Relaxed structures: Fm-3m InTe(100) on F-43m AlAs(110)

6 cells of InTe(100) on 5 of AlAs(110), with [01-3] along [1-11]; the film is strained by +2.2% and −3.6% in the plane and +0.8% along its normal. The learned potential PET-MAD placed the film on the substrate, for up to three pairs of terminations. DFT then relaxed up to 6 Å on each side of the interface, with the rest of the substrate held and the rest of the film rigid, and the same atoms of each slab alone.

The interface (45 Al, 45 As, 24 In and 24 Te atoms), relaxed in r2SCAN+rVV10:
138
Lattice="-8.0146 5.6672 0 -4.0073 -11.3344 0 0 0 43.2" pbc="T T F"
As -6.015 -7.254 7.337
As -10.022 -1.587 7.337
As -6.015 -1.587 7.337
As -2.008 -1.587 7.337
As -6.015 4.08 7.337
Al -8.018 -6.096 8.017
Al -4.011 -6.096 8.017
Al -8.018 -0.429 8.017
Al -4.011 -0.429 8.017
Al -8.018 5.238 8.017
Al -6.01 -8.486 9.459
Al -10.018 -2.819 9.459
Al -6.01 -2.819 9.459
Al -2.003 -2.819 9.459
Al -6.01 2.849 9.459
As -4.008 -9.909 9.572
As -8.015 -4.242 9.572
As -4.008 -4.242 9.572
As -8.015 1.426 9.572
As -4.008 1.426 9.572
As -6.01 -7.112 11.536
As -10.017 -1.445 11.536
As -6.01 -1.445 11.536
As -2.003 -1.445 11.536
As -6.01 4.222 11.536
Al -8.013 -5.682 11.575
Al -4.006 -5.682 11.575
Al -8.013 -0.015 11.575
Al -4.006 -0.015 11.575
Al -8.013 5.652 11.575
As -4.007 -9.918 13.558
Al -6.011 -8.501 13.558
As -8.015 -4.25 13.558
As -4.007 -4.25 13.558
Al -10.018 -2.834 13.558
Al -6.011 -2.834 13.558
Al -2.004 -2.834 13.558
As -8.015 1.417 13.558
As -4.007 1.417 13.558
Al -6.011 2.834 13.558
As -6.011 -7.084 15.562
Al -8.015 -5.667 15.562
Al -4.007 -5.667 15.562
As -10.018 -1.417 15.562
As -6.011 -1.417 15.562
As -2.004 -1.417 15.562
Al -8.015 0 15.562
Al -4.007 0 15.562
Al 0 0 15.562
As -6.011 4.25 15.562
As -4.007 -9.918 17.566
Al -6.011 -8.501 17.566
As -8.015 -4.25 17.566
As -4.007 -4.25 17.566
Al -10.018 -2.834 17.566
Al -6.011 -2.834 17.566
Al -2.004 -2.834 17.566
As -8.015 1.417 17.566
As -4.007 1.417 17.566
Al -6.011 2.834 17.566
As -10.018 -7.065 19.549
As -6.007 -7.081 19.571
Al -8.009 -5.669 19.565
Al -4.013 -5.662 19.586
As -10.025 -1.412 19.558
As -6.008 -1.437 19.598
As -2.013 -1.425 19.559
Al -8.009 -0.016 19.554
Al -4.01 -0.012 19.552
Al -0.012 -0.002 19.558
Al -10.027 -2.87 21.528
Al -2.008 -2.869 21.541
As -7.982 1.459 21.504
As -4.029 1.463 21.507
As -4.031 -9.927 21.557
Al -6.027 -8.509 21.57
As -8.021 -4.256 21.575
As -4.01 -4.278 21.644
Al -6.007 -2.881 21.601
Al -6.006 2.918 21.593
Al -8.104 0.009 23.434
Al -3.869 -0.004 23.414
As -9.992 -1.501 23.515
As -2.001 -1.529 23.544
As -5.988 -1.265 23.504
Al -7.992 5.538 23.468
As -6.117 -7.057 23.552
Al -4.003 -5.828 23.562
Al -8.158 -5.683 23.565
As -6.041 4.119 23.693
Te -3.746 -9.951 25.662
In -7.943 -4.069 25.906
Te -3.424 0.864 25.897
Te -8.375 1.015 25.863
Te -5.694 -2.127 25.954
In -5.85 -7.994 26.052
In -2.641 -2.434 26.114
Te -4.006 -5.48 26.262
In -9.71 -1.71 26.292
Te -9.322 -7.011 26.809
In -5.878 1.579 26.845
In -8.262 4.594 27.194
In -10.656 -3.199 28.864
Te -7.652 -4.267 28.973
Te -5.787 -7.946 29.09
In -4.658 -5.165 29.391
Te -3.781 -2.338 29.375
In -6.79 -1.43 29.503
In -2.743 0.503 29.48
In -8.814 2.408 29.478
In -8.726 -7.024 29.602
Te -9.774 -0.46 29.746
Te -5.765 1.432 29.68
Te -11.655 -5.813 29.869
Te -8.784 -7.048 32.669
Te -4.777 -5.158 32.669
Te -10.787 -3.269 32.669
Te -6.78 -1.38 32.669
Te -2.773 0.509 32.669
Te -8.784 2.398 32.669
In -5.775 -7.992 32.861
In -7.779 -4.214 32.861
In -3.772 -2.325 32.861
In -9.782 -0.436 32.861
In -5.775 1.453 32.861
In -7.779 5.231 32.861
In -8.779 -7.047 35.686
In -4.771 -5.158 35.686
In -10.782 -3.269 35.686
In -6.775 -1.38 35.686
In -2.768 0.509 35.686
In -8.779 2.398 35.686
Te -5.774 -7.991 35.989
Te -7.778 -4.213 35.989
Te -3.77 -2.324 35.989
Te -9.781 -0.435 35.989
Te -5.774 1.454 35.989
Te -7.778 5.232 35.989

The strained slab of Fm-3m InTe(100) alone (24 In and 24 Te atoms), relaxed in r2SCAN+rVV10:
48
Lattice="-8.0146 5.6672 0 -4.0073 -11.3344 0 0 0 23.04" pbc="T T F"
Te -8.791 -7.018 6.621
Te -4.784 -5.129 6.621
Te -10.797 -3.237 6.62
Te -6.789 -1.347 6.62
Te -2.783 0.541 6.62
Te -8.791 2.427 6.621
In -5.788 -7.961 6.935
In -7.791 -4.182 6.931
In -3.784 -2.293 6.931
In -9.795 -0.405 6.934
In -5.787 1.485 6.935
In -7.792 5.263 6.931
In -8.793 -7.013 9.694
In -4.785 -5.125 9.694
In -10.796 -3.237 9.694
In -6.788 -1.346 9.694
In -2.781 0.542 9.694
In -8.793 2.431 9.694
Te -5.788 -7.958 9.919
Te -7.79 -4.179 9.917
Te -3.783 -2.292 9.917
Te -9.795 -0.403 9.919
Te -5.787 1.488 9.919
Te -7.791 5.264 9.917
Te -8.796 -7.009 13.063
Te -4.789 -5.12 13.063
Te -10.8 -3.231 13.063
Te -6.792 -1.342 13.063
Te -2.785 0.547 13.063
Te -8.796 2.437 13.063
In -5.787 -7.953 13.255
In -7.791 -4.175 13.255
In -3.784 -2.286 13.255
In -9.795 -0.397 13.255
In -5.787 1.492 13.255
In -7.791 5.27 13.255
In -8.791 -7.008 16.08
In -4.784 -5.119 16.08
In -10.794 -3.23 16.08
In -6.787 -1.341 16.08
In -2.78 0.548 16.08
In -8.791 2.437 16.08
Te -5.786 -7.953 16.384
Te -7.79 -4.175 16.384
Te -3.783 -2.285 16.384
Te -9.793 -0.396 16.384
Te -5.786 1.493 16.384
Te -7.79 5.271 16.384
